Relaxed structures: FrAgF5

In FrAgF5, every Fr atom was replaced by Rb or Cs. Each began in the structure of FrAgF5, and the atoms and the lattice relaxed within its symmetry.

FrAgF5 (C2/m), relaxed in SOGGA11 (VASP) (doubtful: it relaxed to a cell whose proportions differ from the given one's by over 8%):
{"group": "C2/m", "cell": {"a": 12.545, "b": 4.508, "c": 8.117, "beta": 130.21}, "sites": [["Ag", "2d", 0, 0.5, 0.5], ["F", "2c", 0, 0, 0.5], ["F", "4i", 0.1412, 0.5, 0.4686], ["F", "4i", 0.1429, 0.5, 0.8131], ["Fr", "2a", 0, 0, 0]]}

FrAgF5 (C2/m), relaxed in r2SCAN+D3(BJ) (our DFT code):
{"group": "C2/m", "cell": {"a": 11.131, "b": 4.206, "c": 6.98, "beta": 128.71}, "sites": [["Ag", "2d", 0, 0.5, 0.5], ["F", "2c", 0, 0, 0.5], ["F", "4i", 0.1526, 0.5, 0.4556], ["F", "4i", 0.1535, 0.5, 0.8484], ["Fr", "2a", 0, 0, 0]]}

RbAgF5 (C2/m), relaxed in PBEsol (our DFT code) (doubtful: two programs disagree under PBEsol):
{"group": "C2/m", "cell": {"a": 9.661, "b": 4.187, "c": 6.339, "beta": 115.99}, "sites": [["Ag", "2d", 0, 0.5, 0.5], ["F", "2c", 0, 0, 0.5], ["F", "4i", 0.1334, 0.5, 0.35], ["F", "4i", 0.1644, 0.5, 0.8107], ["Rb", "2a", 0, 0, 0]]}

RbAgF5 (C2/m), relaxed in r2SCAN+D3(BJ) (our DFT code):
{"group": "C2/m", "cell": {"a": 9.094, "b": 4.173, "c": 6.183, "beta": 112.46}, "sites": [["Ag", "2d", 0, 0.5, 0.5], ["F", "2c", 0, 0, 0.5], ["F", "4i", 0.1478, 0.5, 0.3492], ["F", "4i", 0.1605, 0.5, 0.8102], ["Rb", "2a", 0, 0, 0]]}

CsAgF5 (C2/m), relaxed in SOGGA11 (VASP):
{"group": "C2/m", "cell": {"a": 12.253, "b": 4.496, "c": 7.84, "beta": 129.23}, "sites": [["Ag", "2d", 0, 0.5, 0.5], ["Cs", "2a", 0, 0, 0], ["F", "2c", 0, 0, 0.5], ["F", "4i", 0.1405, 0.5, 0.4582], ["F", "4i", 0.1454, 0.5, 0.8187]]}

CsAgF5 (C2/m), relaxed in r2SCAN+D3(BJ) (our DFT code):
{"group": "C2/m", "cell": {"a": 10.928, "b": 4.209, "c": 6.752, "beta": 128.01}, "sites": [["Ag", "2d", 0, 0.5, 0.5], ["Cs", "2a", 0, 0, 0], ["F", "2c", 0, 0, 0.5], ["F", "4i", 0.1535, 0.5, 0.4495], ["F", "4i", 0.1542, 0.5, 0.8563]]}

CsAgF5 (C2/m), relaxed in HSE06 (our DFT code):
{"group": "C2/m", "cell": {"a": 11.268, "b": 4.221, "c": 6.927, "beta": 126.03}, "sites": [["Ag", "2d", 0, 0.5, 0.5], ["Cs", "2a", 0, 0, 0], ["F", "2c", 0, 0, 0.5], ["F", "4i", 0.1401, 0.5, 0.4326], ["F", "4i", 0.1474, 0.5, 0.8336]]}

CsAgF5 (C2/m), held on the lattice of FrAgF5, relaxed in r2SCAN (our DFT code) (doubtful: two programs disagree under PBEsol):
{"group": "C2/m", "cell": {"a": 11.214, "b": 4.215, "c": 7.03, "beta": 128.53}, "sites": [["Ag", "2d", 0, 0.5, 0.5], ["Cs", "2a", 0, 0, 0], ["F", "2c", 0, 0, 0.5], ["F", "4i", 0.1489, 0.5, 0.4498], ["F", "4i", 0.1526, 0.5, 0.8454]]}

CsAgF5 (C2/m), held on the lattice of FrAgF5, relaxed in PBEsol (our DFT code) (doubtful: two programs disagree under PBEsol):
{"group": "C2/m", "cell": {"a": 11.244, "b": 4.216, "c": 6.952, "beta": 127.81}, "sites": [["Ag", "2d", 0, 0.5, 0.5], ["Cs", "2a", 0, 0, 0], ["F", "2c", 0, 0, 0.5], ["F", "4i", 0.1472, 0.5, 0.4459], ["F", "4i", 0.1499, 0.5, 0.8455]]}

CsAgF5 (C2/m), held on the lattice of FrAgF5, relaxed in r2SCAN+D3(BJ) (our DFT code):
{"group": "C2/m", "cell": {"a": 11.124, "b": 4.207, "c": 6.977, "beta": 128.69}, "sites": [["Ag", "2d", 0, 0.5, 0.5], ["Cs", "2a", 0, 0, 0], ["F", "2c", 0, 0, 0.5], ["F", "4i", 0.1501, 0.5, 0.4498], ["F", "4i", 0.1545, 0.5, 0.8484]]}

CsAgF5 (C2/m), held on the lattice of FrAgF5, relaxed in HSE06 (our DFT code):
{"group": "C2/m", "cell": {"a": 11.519, "b": 4.227, "c": 7.169, "beta": 128.21}, "sites": [["Ag", "2d", 0, 0.5, 0.5], ["Cs", "2a", 0, 0, 0], ["F", "2c", 0, 0, 0.5], ["F", "4i", 0.1437, 0.5, 0.8349], ["F", "4i", 0.1456, 0.5, 0.4554]]}
